Relaxed point defects in Ga5As3Te3 (Pc)

Each is one defect in a periodic cell, named by the atoms that it adds and removes. Nearby atoms may have rearranged, and its site needn't be the most stable one. Unless it was free, the lattice is the bulk crystal's, which may come from another functional.

One Te vacancy (As18Ga30Te17, charge +2), relaxed in r2SCAN+rVV10:
65
Lattice="9.3756 0 -6.6174 0 -12.2728 0 -2.3703 0 -13.2827" pbc="T T T"
As 7.086 -5.195 -17.457
As 3.501 -7.121 -17.419
Te 3.732 -11.272 -17.335
Te 6.898 -9.383 -17.333
Ga 2.361 -9.115 -16.545
Ga 5.812 -7.119 -16.547
Ga 5.597 -3.593 -16.508
Te 5.756 -11.306 -14.235
As 2.348 -9.122 -14.091
As -1.177 -7.144 -14.115
As 5.869 -7.109 -14.095
As 2.326 -5.15 -14.108
Te -1.329 -2.91 -13.977
Te 5.716 -2.871 -14.029
Te 2.514 -1.004 -14.025
Ga 1.063 -11.115 -13.401
Ga 8.081 -11.045 -13.268
Ga 4.706 -9.126 -13.34
Ga 1.138 -7.142 -13.265
Ga 1.178 -3.157 -13.269
Ga 8.187 -7.14 -13.232
Ga 4.628 -5.203 -13.224
Te 4.632 -0.982 -10.973
As 1.175 -7.098 -10.783
As 8.216 -7.126 -10.762
As 4.718 -5.16 -10.775
As 1.22 -3.166 -10.799
Te 1.402 -11.141 -10.742
Te 4.566 -9.344 -10.71
As 8.217 -3.113 -10.732
Te 8.417 -11.24 -10.647
Ga 3.615 -3.131 -10.008
Ga 6.969 -1.119 -9.964
Ga 7.052 -9.101 -9.872
Ga -0.018 -9.045 -9.871
Ga 3.493 -7.079 -9.908
Ga 0.007 -5.123 -9.899
Ga 7.044 -5.132 -9.939
Ga 0.387 -1.081 -9.901
Te 3.404 -11.304 -7.615
As 3.526 -7.11 -7.451
As 7.03 -5.161 -7.463
As 0.025 -9.116 -7.427
As 7.044 -9.145 -7.419
As 0.008 -5.149 -7.443
Te 3.385 -2.899 -7.392
Te 0.116 -0.986 -7.355
Te 7.234 -1.01 -7.31
Ga 5.76 -11.131 -6.682
Ga 2.394 -9.135 -6.693
Ga 5.851 -7.154 -6.617
Ga 2.333 -5.171 -6.588
Ga 9.348 -5.21 -6.643
Ga -1.16 -3.195 -6.567
Ga 5.884 -3.173 -6.62
Te 2.218 -0.947 -4.297
As 5.794 -3.115 -4.156
Te 2.238 -9.358 -4.062
As 2.331 -5.136 -4.127
Ga 1.199 -3.105 -3.364
Ga 4.581 -1.081 -3.373
Ga 1.155 -7.095 -3.286
Ga 4.645 -5.155 -3.301
Te 1.031 -11.374 -0.857
Ga 0.031 -9.148 -0.068

One Te vacancy (As18Ga30Te17, charge -2), relaxed in r2SCAN+rVV10:
65
Lattice="9.3756 0 -6.6174 0 -12.2728 0 -2.3703 0 -13.2827" pbc="T T T"
Ga 7.006 -5.251 -19.794
As 3.528 -7.121 -17.393
As 7.002 -5.02 -17.374
Te 3.705 -11.32 -17.305
Te 6.916 -9.343 -17.315
As 3.588 -3.15 -17.338
Ga 6.16 -2.512 -16.979
Ga 5.876 -7.011 -16.554
Ga 2.316 -5.105 -16.586
Ga 2.392 -9.123 -16.532
Te 5.779 -11.355 -14.21
As 2.366 -9.163 -14.077
As -1.154 -7.157 -14.09
As 5.883 -7.14 -14.089
As 2.363 -5.171 -14.097
Te 5.792 -2.963 -14.146
Te -1.293 -2.969 -13.962
Te 2.505 -1.045 -14.012
Ga 4.738 -9.163 -13.351
Ga 8.156 -11.186 -13.298
Ga 1.1 -11.145 -13.269
Ga 4.703 -5.166 -13.266
Ga 1.185 -7.16 -13.247
Ga 1.216 -3.218 -13.135
Te 4.596 -1.008 -10.883
As 1.172 -7.101 -10.768
As 8.206 -7.135 -10.754
As 4.712 -5.163 -10.789
Te 1.352 -11.247 -10.661
Te 4.555 -9.367 -10.704
As 8.217 -3.144 -10.724
As 1.121 -3.038 -10.712
Te 8.399 -11.274 -10.64
Ga -0.721 -1.055 -10.315
Ga -0.024 -5.088 -9.983
Ga 3.489 -3.18 -10.041
Ga 0.06 -9.115 -9.911
Ga 7.042 -9.122 -9.885
Ga 3.492 -7.078 -9.916
Ga 7.019 -5.139 -9.908
Ga 6.949 -1.169 -9.944
Te 3.427 -11.32 -7.587
As -0.003 -5.134 -7.463
Te 0.117 -1.024 -7.51
As 0.02 -9.154 -7.433
As 7.062 -9.156 -7.416
As 3.537 -7.128 -7.442
As 7.056 -5.164 -7.426
Te 3.397 -2.962 -7.395
Te 7.234 -1.051 -7.282
Ga 5.791 -11.15 -6.656
Ga 2.386 -9.149 -6.695
Ga 5.869 -7.155 -6.591
Ga -1.163 -7.14 -6.629
Ga 2.296 -5.203 -6.58
Ga -1.168 -3.125 -6.585
Ga 5.849 -3.209 -6.493
Te 2.209 -0.985 -4.295
As 2.341 -5.158 -4.114
Te 2.254 -9.342 -4.048
Ga 4.575 -1.232 -3.381
Ga 1.143 -7.084 -3.26
Ga 1.19 -3.132 -3.345
Te 1.083 -11.372 -0.873
Ga 0.058 -9.171 -0.051

One Te vacancy (As18Ga30Te17, charge -1, atomic moments summing to 0.6 μB), relaxed in r2SCAN+rVV10:
65
Lattice="9.3756 0 -6.6174 0 -12.2728 0 -2.3703 0 -13.2827" pbc="T T T"
Ga 7.008 -5.222 -19.821
As 3.516 -7.113 -17.396
As 7.039 -5.068 -17.384
As 3.666 -3.089 -17.36
Te 3.721 -11.283 -17.328
Te 6.893 -9.32 -17.32
Ga 6.226 -2.713 -16.811
Ga 2.374 -5.072 -16.583
Ga 2.377 -9.118 -16.524
Ga 5.842 -7.017 -16.542
Te 5.767 -11.34 -14.232
As 2.355 -9.166 -14.065
As -1.158 -7.14 -14.095
As 5.879 -7.125 -14.083
As 2.365 -5.153 -14.096
Te 5.787 -2.93 -14.087
Te -1.3 -2.936 -13.967
Te 2.511 -1.033 -14.019
Ga 1.065 -11.156 -13.303
Ga 8.137 -11.167 -13.311
Ga 4.729 -9.151 -13.348
Ga 1.179 -7.153 -13.26
Ga 4.691 -5.167 -13.245
Ga 1.205 -3.197 -13.161
Te 4.588 -0.972 -10.892
As 1.187 -7.149 -10.777
As 8.209 -7.129 -10.755
As 4.701 -5.135 -10.774
Te 1.153 -11.387 -10.676
Te 8.413 -11.274 -10.667
Te 4.543 -9.366 -10.71
As 1.111 -3.083 -10.725
As 8.231 -3.135 -10.715
Ga -0.744 -1.266 -10.18
Ga 0.004 -5.144 -9.974
Ga 3.493 -3.131 -10.02
Ga 6.951 -1.152 -9.967
Ga 0.03 -9.138 -9.907
Ga 7.046 -9.13 -9.89
Ga 3.502 -7.074 -9.913
Ga 7.022 -5.131 -9.908
Te 3.41 -11.314 -7.623
As 0.012 -5.151 -7.464
Te 0.1 -1.043 -7.509
As 0.021 -9.152 -7.437
As 7.051 -9.151 -7.425
As 3.537 -7.122 -7.443
As 7.056 -5.153 -7.426
Te 3.407 -2.933 -7.378
Te 7.248 -1.02 -7.308
Ga 5.768 -11.143 -6.678
Ga 2.389 -9.149 -6.7
Ga -1.164 -7.147 -6.625
Ga 5.867 -7.148 -6.597
Ga 2.318 -5.188 -6.579
Ga -1.15 -3.163 -6.562
Ga 5.885 -3.172 -6.523
Te 2.237 -0.969 -4.289
Te 2.248 -9.337 -4.055
As 2.381 -5.131 -4.113
Ga 4.619 -1.183 -3.392
Ga 1.16 -7.067 -3.267
Ga 1.21 -3.119 -3.349
Te 1.053 -11.346 -0.918
Ga 0.045 -9.153 -0.06

One As vacancy (As17Ga30Te18, charge -3), loosely relaxed in r2SCAN+rVV10:
65
Lattice="9.3756 0 -6.6174 0 -12.2728 0 -2.3703 0 -13.2827" pbc="T T T"
Ga 6.964 -5.061 -19.7
As 3.481 -7.071 -17.385
Te 6.844 -1.788 -17.413
Te 3.685 -11.267 -17.332
Te 6.833 -8.952 -17.296
Ga 7.007 -4.545 -17.302
As 3.675 -3.15 -17.312
Ga 2.362 -9.078 -16.537
Ga 5.785 -6.531 -16.495
Te 5.76 -11.334 -14.251
Te 5.752 -3.142 -14.25
As 2.327 -9.129 -14.068
As 5.822 -7.107 -14.051
As -1.204 -7.011 -14.084
As 2.35 -5.141 -14.095
Te 2.509 -1.006 -14.057
Ga 1.053 -11.138 -13.352
Ga 4.719 -9.146 -13.36
Ga 8.115 -11.125 -13.319
Ga 1.129 -7.103 -13.249
Ga 8.158 -7.09 -13.242
Ga 1.188 -3.166 -13.208
Ga 8.091 -3.172 -13.197
Ga 4.661 -5.164 -13.145
Te 4.62 -0.947 -10.966
As 1.143 -7.05 -10.759
Te 1.223 -11.245 -10.688
Te 8.393 -11.212 -10.667
Te 4.547 -9.353 -10.707
As 8.203 -7.09 -10.748
As 4.683 -5.152 -10.711
As 1.266 -3.112 -10.749
As 8.215 -3.103 -10.736
Ga -0.171 -1.222 -10.067
Ga 3.593 -3.093 -10.017
Ga 6.951 -1.116 -9.981
Ga 7.033 -9.068 -9.87
Ga -0.04 -9.028 -9.907
Ga 3.449 -7.079 -9.898
Ga 7.007 -5.096 -9.9
Ga -0.111 -5.026 -9.938
Te 3.411 -11.273 -7.607
As -0.014 -9.106 -7.434
As 7.04 -9.09 -7.408
As 3.525 -7.118 -7.441
As 0.016 -5.108 -7.428
As 7.041 -5.101 -7.45
Te 3.376 -2.919 -7.393
Te 0.129 -1.028 -7.398
Te 7.177 -1.024 -7.343
Ga 5.782 -11.105 -6.676
Ga 2.352 -9.121 -6.684
Ga 5.855 -7.082 -6.581
Ga 2.301 -5.194 -6.581
Ga 5.825 -3.194 -6.454
Te 2.24 -0.882 -4.3
As 2.352 -5.132 -4.14
Te 2.219 -9.327 -4.04
Ga 1.227 -3.088 -3.449
Ga 4.62 -1.255 -3.45
Ga 4.675 -5.045 -3.318
Ga 1.145 -7.037 -3.244
Te 1.106 -2.882 -0.859
Te 0.986 -11.278 -0.808
Ga 0.036 -9.022 -0.027

One As vacancy (As17Ga30Te18, charge +1), loosely relaxed in r2SCAN+rVV10:
65
Lattice="9.3756 0 -6.6174 0 -12.2728 0 -2.3703 0 -13.2827" pbc="T T T"
Ga 6.93 -5.25 -19.66
Te 6.845 -1.421 -17.519
As 3.536 -7.05 -17.429
As 3.528 -3.183 -17.386
Te 3.781 -11.257 -17.33
Te 6.843 -8.901 -17.317
Ga 5.896 -6.393 -16.75
Ga 5.888 -3.721 -16.663
Ga 2.435 -9.085 -16.555
Te 5.754 -11.305 -14.257
As 5.874 -7.014 -14.219
As 2.352 -9.146 -14.096
As -1.199 -7.118 -14.085
As 2.335 -5.155 -14.109
Te 5.69 -2.955 -14.061
Te -1.352 -2.989 -13.984
Te 2.502 -1.023 -14.006
Ga 4.749 -9.072 -13.45
Ga 1.055 -11.13 -13.348
Ga 8.101 -11.12 -13.299
Ga 8.144 -7.153 -13.264
Ga 1.142 -7.145 -13.312
Ga 1.154 -3.191 -13.262
Ga 4.648 -5.194 -13.191
Ga 8.171 -3.124 -13.198
Te 4.626 -0.995 -11.047
Te 4.575 -9.347 -10.788
As 1.206 -7.181 -10.813
As 8.194 -7.126 -10.774
As 1.225 -3.067 -10.794
Te 1.247 -11.266 -10.681
Te 8.426 -11.241 -10.665
As 4.719 -5.159 -10.742
As 8.221 -3.118 -10.743
Ga 3.598 -3.124 -10.012
Ga -0.169 -1.168 -9.982
Ga 6.96 -1.121 -9.996
Ga -0.054 -9.093 -9.88
Ga 7.04 -9.112 -9.884
Ga 3.527 -7.104 -9.909
Ga 7.053 -5.122 -9.923
Ga 0.445 -5.12 -9.806
Te 3.41 -11.331 -7.589
As 3.514 -7.136 -7.459
As 0.003 -9.134 -7.429
As 7.031 -9.133 -7.43
As 7.043 -5.164 -7.438
As -0.027 -5.131 -7.42
Te 3.384 -2.899 -7.38
Te 0.178 -1.008 -7.358
Te 7.199 -1.033 -7.368
Ga 5.786 -11.132 -6.676
Ga 2.369 -9.147 -6.695
Ga 5.832 -7.136 -6.61
Ga 2.328 -5.186 -6.601
Ga 5.868 -3.2 -6.559
Te 2.282 -0.974 -4.218
As 2.322 -5.162 -4.14
Te 2.282 -9.345 -4.041
Ga 1.202 -3.153 -3.369
Ga 4.694 -1.137 -3.369
Ga 1.125 -7.086 -3.282
Ga 4.632 -5.131 -3.319
Te 1.005 -11.368 -0.818
Ga 0.023 -9.129 -0.057

One As vacancy (As17Ga30Te18, charge -1), loosely relaxed in r2SCAN+rVV10:
65
Lattice="9.3756 0 -6.6174 0 -12.2728 0 -2.3703 0 -13.2827" pbc="T T T"
Ga 6.892 -5.129 -19.609
Te 6.858 -1.709 -17.481
Te 3.714 -11.266 -17.326
Te 6.826 -8.997 -17.293
As 3.673 -3.135 -17.316
Ga 6.953 -4.43 -17.017
Ga 5.749 -6.628 -16.58
Ga 2.374 -9.09 -16.537
Te 5.85 -3.134 -14.434
Te 5.749 -11.335 -14.244
As 2.317 -9.123 -14.073
As 5.845 -7.097 -14.093
As 2.336 -5.139 -14.091
Te 2.497 -1.007 -14.055
As -1.227 -7.036 -14.031
Ga 1.056 -11.132 -13.354
Ga 4.705 -9.137 -13.384
Ga 8.109 -11.109 -13.313
Ga 1.122 -7.108 -13.239
Ga 8.18 -7.093 -13.246
Ga 4.673 -5.154 -13.228
Ga 1.184 -3.161 -13.202
Ga 8.175 -3.169 -13.215
Te 4.667 -1.009 -11.1
As 1.128 -7.035 -10.756
As 4.715 -5.121 -10.765
Te 1.234 -11.236 -10.689
Te 8.403 -11.206 -10.664
Te 4.53 -9.323 -10.719
As 8.193 -7.094 -10.748
As 1.267 -3.108 -10.745
As 8.197 -3.103 -10.749
Ga -0.132 -1.194 -10.058
Ga 3.603 -3.085 -10.024
Ga 6.962 -1.1 -9.994
Ga 7.02 -9.073 -9.878
Ga -0.035 -9.025 -9.904
Ga 3.452 -7.038 -9.93
Ga 7.022 -5.096 -9.906
Ga -0.095 -5.009 -9.907
Te 3.394 -11.307 -7.568
As 3.522 -7.106 -7.465
As -0.005 -9.106 -7.438
As 7.03 -9.105 -7.419
As 0.055 -5.122 -7.412
As 7.02 -5.115 -7.43
Te 3.384 -2.895 -7.383
Te 0.143 -1.001 -7.393
Te 7.169 -1.015 -7.359
Ga 5.781 -11.105 -6.672
Ga 2.359 -9.107 -6.694
Ga 5.837 -7.103 -6.601
Ga 2.331 -5.177 -6.569
Ga 5.83 -3.181 -6.463
Te 2.214 -0.932 -4.245
As 5.812 -7.056 -4.124
As 2.351 -5.135 -4.119
Te 2.228 -9.307 -4.031
Ga 1.184 -3.132 -3.409
Ga 4.634 -1.23 -3.443
Ga 4.666 -5.024 -3.302
Ga 1.122 -7.032 -3.227
Te 0.985 -11.339 -0.787
Te 1.056 -2.935 -0.751
Ga 0.023 -9.079 -0.043

One As vacancy (As17Ga30Te18, charge -2, atomic moments summing to 0.6 μB), relaxed in r2SCAN+rVV10:
65
Lattice="9.3756 0 -6.6174 0 -12.2728 0 -2.3703 0 -13.2827" pbc="T T T"
Ga 6.955 -5.095 -19.763
As 3.472 -7.064 -17.392
Ga 7.054 -4.674 -17.376
Te 3.722 -11.263 -17.327
Te 6.827 -8.957 -17.298
As 3.654 -3.146 -17.322
Te 6.78 -1.941 -17.28
Ga 2.377 -9.082 -16.54
Ga 5.766 -6.555 -16.495
Te 5.743 -11.307 -14.235
As 2.321 -9.116 -14.073
As 5.825 -7.091 -14.057
As 2.336 -5.141 -14.105
Te 5.718 -2.926 -14.062
Te 2.478 -0.983 -14.051
Ga 1.036 -11.113 -13.353
Ga 8.107 -11.106 -13.318
Ga 4.699 -9.117 -13.343
Ga 1.123 -7.104 -13.25
Ga 8.162 -7.09 -13.246
Ga 4.654 -5.143 -13.196
Ga 1.192 -3.163 -13.208
Ga 8.151 -3.155 -13.192
Te 4.653 -0.983 -10.999
As 1.166 -7.068 -10.763
As 8.2 -7.092 -10.757
As 4.7 -5.137 -10.751
As 1.276 -3.124 -10.752
Te 1.185 -11.264 -10.693
Te 8.409 -11.219 -10.665
Te 4.539 -9.339 -10.695
As 8.222 -3.109 -10.733
Ga -0.178 -1.253 -10.057
Ga -0.076 -5.057 -9.957
Ga 3.602 -3.105 -10.002
Ga 6.982 -1.121 -9.97
Ga 7.037 -9.076 -9.879
Ga -0.046 -9.028 -9.911
Ga 3.468 -7.055 -9.903
Ga 7.01 -5.1 -9.911
Te 3.418 -11.297 -7.611
As 7.033 -5.113 -7.461
As -0.009 -9.102 -7.443
As 7.033 -9.093 -7.419
As 3.516 -7.102 -7.444
As 0.008 -5.111 -7.448
Te 3.385 -2.904 -7.378
Te 0.14 -1.004 -7.395
Te 7.195 -1.012 -7.325
Ga 5.785 -11.101 -6.67
Ga 2.362 -9.123 -6.707
Ga 5.847 -7.089 -6.589
Ga 2.29 -5.171 -6.58
Ga 5.844 -3.187 -6.469
Te 2.243 -0.906 -4.315
Te 2.238 -9.317 -4.057
As 2.337 -5.116 -4.136
Ga 1.218 -3.078 -3.42
Ga 4.627 -1.229 -3.449
Ga 1.143 -7.044 -3.265
Ga 4.658 -5.047 -3.322
Te 0.972 -11.287 -0.793
As 1.168 -7.027 -0.824
Te 1.092 -2.869 -0.804
Ga 0.022 -9.025 -0.035

One Ga vacancy (As18Ga29Te18, charge -3), loosely relaxed in r2SCAN+rVV10:
65
Lattice="9.3756 0 -6.6174 0 -12.2728 0 -2.3703 0 -13.2827" pbc="T T T"
Te 6.919 -0.982 -17.541
Te 6.923 -9.314 -17.352
As 3.504 -7.124 -17.4
As 7.057 -5.162 -17.423
As 3.522 -3.151 -17.387
Te 3.687 -11.261 -17.328
Ga 5.901 -3.163 -16.656
Ga 5.829 -7.071 -16.539
Ga 2.338 -5.134 -16.46
Ga 2.367 -9.11 -16.424
Te 5.738 -11.311 -14.22
As 5.852 -7.13 -14.081
As 2.233 -8.917 -14.006
As -0.909 -7.106 -14.021
As 2.208 -5.388 -14.017
Te 5.727 -2.955 -14.019
Te -1.302 -2.947 -14.028
Te 2.502 -1.027 -14.015
Ga 1.138 -11.026 -13.405
Ga 4.602 -9.143 -13.403
Ga 8.1 -11.121 -13.318
Ga -2.33 -5.291 -13.293
Ga 4.542 -5.213 -13.279
Ga 1.24 -3.274 -13.279
Ga 8.177 -7.15 -13.234
As 1.171 -7.114 -10.995
Te 4.574 -0.974 -10.892
As 4.683 -5.186 -10.794
As 1.184 -3.149 -10.786
Te 8.386 -11.252 -10.669
Te 1.336 -11.232 -10.714
Te 4.552 -9.306 -10.727
As 8.225 -7.122 -10.749
As 8.228 -3.144 -10.739
Ga -0.065 -1.14 -10.06
Ga 0.042 -5.211 -9.963
Ga 3.547 -3.172 -10.04
Ga 6.946 -1.151 -10.001
Ga 7.018 -9.088 -9.885
Ga 0.063 -8.996 -9.913
Ga 3.363 -7.067 -9.915
Ga 6.997 -5.143 -9.933
Te 3.41 -11.277 -7.588
As 0.002 -5.158 -7.461
As 0.013 -9.138 -7.438
As 7.078 -9.127 -7.423
As 3.534 -7.12 -7.45
As 7.059 -5.157 -7.446
Te 3.4 -2.954 -7.396
Te 0.168 -1.022 -7.396
Te 7.221 -1.017 -7.355
Ga 5.78 -11.105 -6.677
Ga 2.371 -9.113 -6.658
Ga 5.858 -7.144 -6.595
Ga 2.311 -5.213 -6.565
Ga -1.166 -3.183 -6.586
Ga 5.891 -3.187 -6.56
Te 2.255 -0.997 -4.291
As 2.383 -5.181 -4.119
Te 2.237 -9.325 -4.039
Ga 1.234 -3.169 -3.368
Ga 4.624 -1.154 -3.359
Ga 1.142 -7.07 -3.149
Te 1.075 -11.29 -0.905
Ga 0.117 -9.019 -0.112

One interstitial Te atom (As18Ga30Te19, charge -2), loosely relaxed in r2SCAN+rVV10:
67
Lattice="9.3756 0 -6.6174 0 -12.2728 0 -2.3703 0 -13.2827" pbc="T T T"
As 3.573 -7.081 -17.459
Te 6.939 -1.006 -17.545
As 7.058 -5.144 -17.38
Te 3.718 -11.251 -17.278
Te 6.812 -9.344 -17.35
Ga 2.385 -9.037 -16.629
Ga 2.359 -5.134 -16.598
Ga 5.867 -3.146 -16.633
Ga 5.862 -7.07 -16.511
Te 2.804 -1.398 -14.352
Te 5.75 -11.361 -14.171
As 2.379 -8.999 -14.23
As -1.159 -7.154 -14.059
As 2.394 -5.134 -14.134
As 5.891 -7.159 -14.048
Te -1.237 -2.958 -14.022
Te 5.828 -3.004 -13.971
Ga 4.676 -9.176 -13.36
Ga 1.229 -7.058 -13.311
Ga 8.121 -11.098 -13.247
Ga 0.64 -10.341 -13.168
Ga -2.352 -5.212 -13.222
Ga 4.677 -5.234 -13.213
Ga 1.27 -3.174 -13.244
Te 2.066 -12.118 -12.045
Ga 0.024 -9.194 -11.113
As 1.186 -7.063 -10.833
As 1.208 -3.075 -10.755
Te 4.789 -1.078 -10.812
Te 4.478 -9.41 -10.716
As 8.191 -7.177 -10.707
As 4.706 -5.203 -10.746
As 8.31 -3.268 -10.667
Te 8.387 -11.269 -10.629
Ga 3.571 -3.178 -9.984
Ga 6.968 -9.16 -9.901
Ga 3.467 -7.125 -9.906
Ga 7.032 -5.197 -9.893
Ga 0.028 -5.093 -9.939
Ga 7.128 -1.258 -9.899
Ga -0.152 -1.181 -9.828
Te 1.018 -11.089 -9.625
Te 3.487 -11.358 -7.472
As -0.037 -9.154 -7.497
As 6.972 -9.125 -7.46
As 7.075 -5.189 -7.452
As 3.51 -7.192 -7.445
As 0.027 -5.246 -7.442
Te 3.397 -2.982 -7.356
Te 7.286 -1.056 -7.267
Te 0.105 -1.144 -7.202
Ga 2.27 -9.189 -6.667
Ga 9.286 -9.145 -6.711
Ga 5.841 -11.132 -6.613
Ga -1.144 -7.242 -6.551
Ga 5.828 -7.134 -6.633
Ga 2.328 -5.264 -6.59
Ga 5.912 -3.224 -6.62
Ga -1.114 -3.323 -6.492
Te 2.171 -0.997 -4.275
As 5.892 -3.156 -4.196
As 2.403 -5.239 -4.128
Te 2.254 -9.373 -4.032
Ga 4.584 -1.15 -3.561
Ga 1.291 -3.231 -3.355
Ga 1.139 -7.13 -3.224
Te 0.957 -11.301 -1.001

One interstitial As atom (As19Ga30Te18, charge +1), loosely relaxed in r2SCAN+rVV10:
67
Lattice="9.3756 0 -6.6174 0 -12.2728 0 -2.3703 0 -13.2827" pbc="T T T"
Ga 6.996 -5.178 -19.885
Te 7.166 -1.222 -17.961
As 7.215 -8.831 -17.515
Te 3.513 -11.221 -17.404
As 3.532 -7.079 -17.443
As 7.052 -5.099 -17.429
Ga 5.857 -3.113 -16.679
Ga 2.325 -9.024 -16.56
Ga 5.842 -7.044 -16.587
Te 6.783 -11.128 -16.248
As 2.333 -9.07 -14.105
As -1.172 -7.106 -14.113
As 5.915 -7.074 -14.137
As 2.36 -5.105 -14.143
Te 5.744 -2.872 -14.061
Te 2.501 -0.975 -14.059
Te 5.623 -11.34 -13.55
Ga 1.094 -11.074 -13.344
Ga 4.642 -8.948 -13.274
Ga 1.157 -7.073 -13.281
Ga 4.667 -5.159 -13.281
Ga 1.207 -3.139 -13.25
As 8.233 -7.068 -10.774
As 1.264 -7.001 -10.807
As 4.777 -5.103 -10.826
As 1.257 -3.11 -10.799
As 8.234 -3.078 -10.783
Te 4.578 -0.892 -10.845
Te 1.396 -11.147 -10.723
Te 4.571 -9.252 -10.664
Te 8.474 -11.193 -10.644
Ga 3.608 -3.133 -10.052
Ga 0.063 -1.093 -10.068
Ga 0.072 -8.954 -9.957
Ga 0.011 -5.066 -9.968
Ga 6.993 -1.069 -10.042
Ga 7.09 -9.06 -9.889
Ga 3.544 -6.966 -9.902
Ga 7.069 -5.074 -9.947
Te 3.374 -11.231 -7.647
As 0.042 -9.044 -7.489
As 3.558 -7.043 -7.463
As 0.025 -5.094 -7.49
As 7.06 -5.097 -7.472
As 7.065 -9.099 -7.427
Te 3.406 -2.873 -7.435
Te 0.18 -0.978 -7.432
Te 7.207 -0.958 -7.404
Ga 5.74 -11.078 -6.756
Ga -1.163 -11.042 -6.698
Ga 2.399 -9.054 -6.717
Ga -1.147 -7.079 -6.631
Ga 5.883 -7.092 -6.635
Ga 2.342 -5.129 -6.611
Ga -1.143 -3.131 -6.617
Ga 5.887 -3.116 -6.614
Te 2.214 -0.925 -4.366
As 2.387 -5.111 -4.163
As 5.879 -3.072 -4.156
Te 2.224 -9.278 -4.089
Ga 1.226 -3.1 -3.476
Ga 4.541 -1.126 -3.402
Ga 1.164 -7.02 -3.286
Ga 4.714 -5.083 -3.332
Te 1.103 -11.281 -0.964
Te 1.103 -2.957 -0.84
Ga 0.046 -9.134 -0.058

One interstitial As atom (As19Ga30Te18, charge +3), loosely relaxed in r2SCAN+rVV10:
67
Lattice="9.3756 0 -6.6174 0 -12.2728 0 -2.3703 0 -13.2827" pbc="T T T"
Ga 6.883 -5.313 -19.802
Te 3.659 -11.225 -17.356
As 7.064 -5.176 -17.389
As 3.497 -3.131 -17.421
Te 6.901 -9.352 -17.3
Te 6.868 -0.833 -17.278
Ga 5.825 -3.237 -16.658
Ga 2.349 -9.068 -16.554
Ga 2.316 -5.12 -16.58
Ga 5.793 -7.073 -16.53
Te 5.744 -11.351 -14.197
As 2.404 -9.075 -14.103
As -1.17 -7.138 -14.112
As 5.908 -7.122 -14.091
As 2.393 -5.197 -14.104
Te 5.725 -2.909 -14.042
Te 2.589 -1.042 -14.035
Ga 1.252 -11.089 -13.386
Ga 8.116 -11.129 -13.302
Ga 4.761 -9.124 -13.335
Ga 1.152 -7.139 -13.237
Ga 4.692 -5.214 -13.217
Ga 1.308 -3.229 -13.195
As -0.812 -0.884 -12.655
Te 4.576 -0.973 -10.931
As 1.187 -7.121 -10.772
As 8.199 -7.119 -10.774
As 4.702 -5.159 -10.765
As 8.178 -3.115 -10.755
Te 1.346 -11.241 -10.709
Te 8.364 -11.247 -10.666
Te 4.557 -9.369 -10.718
As 1.189 -3.149 -10.738
Ga 3.577 -3.136 -10
Ga 6.929 -1.125 -9.997
Ga 0.018 -9.079 -9.878
Ga 7.035 -9.096 -9.898
Ga 3.504 -7.1 -9.911
Ga 0.013 -5.147 -9.913
Ga 7.029 -5.135 -9.939
Ga 0.026 -1.159 -9.838
Te 3.372 -11.325 -7.647
As 7.007 -5.167 -7.462
As 7.013 -9.159 -7.443
As 0.01 -9.149 -7.429
As 3.514 -7.153 -7.447
As 0.014 -5.143 -7.448
Te 3.391 -2.927 -7.38
Te 7.229 -1.022 -7.351
Te 0.237 -1.015 -7.257
Ga 5.737 -11.153 -6.713
Ga 2.365 -9.173 -6.701
Ga 9.333 -9.084 -6.62
Ga 5.831 -7.163 -6.617
Ga -1.155 -7.141 -6.629
Ga 2.333 -5.202 -6.6
Ga -1.171 -3.174 -6.589
Ga 5.876 -3.176 -6.589
Te 2.264 -0.869 -4.247
As 5.872 -7.1 -4.147
As 2.36 -5.119 -4.133
Te 2.223 -9.299 -4.028
Ga 1.185 -3.059 -3.573
Ga 4.64 -1.131 -3.388
Ga 1.119 -7.036 -3.287
Te 1.148 -11.225 -1.126
Te 1.152 -3.121 -0.823

One interstitial As atom (As19Ga30Te18, charge -1), loosely relaxed in r2SCAN+rVV10:
67
Lattice="9.3756 0 -6.6174 0 -12.2728 0 -2.3703 0 -13.2827" pbc="T T T"
Te 6.904 -0.898 -17.603
Te 3.659 -11.318 -17.358
As 3.579 -7.164 -17.435
As 7.018 -5.101 -17.377
As 3.548 -3.133 -17.424
Ga 5.928 -3.063 -16.696
Ga 2.383 -9.123 -16.558
Ga 5.895 -7.194 -16.56
Ga 2.398 -5.149 -16.602
Te 6.572 -9.928 -16.177
As 2.361 -9.142 -14.101
As 5.876 -7.091 -14.093
As 2.381 -5.151 -14.116
Te 2.511 -1.043 -14.065
Te 5.757 -2.915 -14.041
Te 5.632 -11.488 -13.798
Ga 1.084 -11.139 -13.367
Ga 8.151 -11.091 -13.342
Ga 4.709 -9.097 -13.315
Ga 1.166 -7.133 -13.277
Ga -2.33 -5.235 -13.227
Ga 4.691 -5.17 -13.208
Ga 1.192 -3.189 -13.243
As -1.775 -8.241 -11.442
Te 4.57 -0.92 -10.877
As 1.28 -7.087 -10.778
As 8.241 -7.109 -10.801
As 4.771 -5.057 -10.763
As 1.195 -3.123 -10.786
As 8.263 -3.117 -10.786
Te 1.329 -11.239 -10.73
Te 8.438 -11.241 -10.686
Te 4.562 -9.251 -10.681
Ga -0.11 -1.129 -10.086
Ga -0.022 -9.094 -9.961
Ga 0.002 -5.129 -9.994
Ga 3.551 -3.097 -10.011
Ga 6.969 -1.13 -10.04
Ga 7.069 -9.1 -9.922
Ga 3.557 -6.954 -9.912
Ga 7.089 -5.103 -9.945
Te 3.411 -11.273 -7.596
As 7.073 -9.161 -7.469
As 0.064 -9.104 -7.489
As 3.594 -7.085 -7.462
As 7.102 -5.157 -7.465
As 0.043 -5.148 -7.498
Te 3.418 -2.893 -7.391
Te 0.178 -1 -7.441
Te 7.249 -1.026 -7.398
Ga 5.79 -11.146 -6.72
Ga 2.409 -9.086 -6.701
Ga -1.166 -7.132 -6.658
Ga 5.918 -7.149 -6.628
Ga 2.362 -5.163 -6.633
Ga -1.128 -3.173 -6.631
Ga 5.913 -3.187 -6.599
Te 2.228 -0.966 -4.356
As 2.443 -5.097 -4.197
Te 2.257 -9.313 -4.082
Ga 1.212 -7.003 -3.391
Ga 1.245 -3.122 -3.407
Ga 4.574 -1.177 -3.428
Te 1.113 -11.391 -1.036
As 1.246 -7.1 -0.982
Te 1.075 -2.95 -0.77
Ga 0.088 -9.197 -0.268
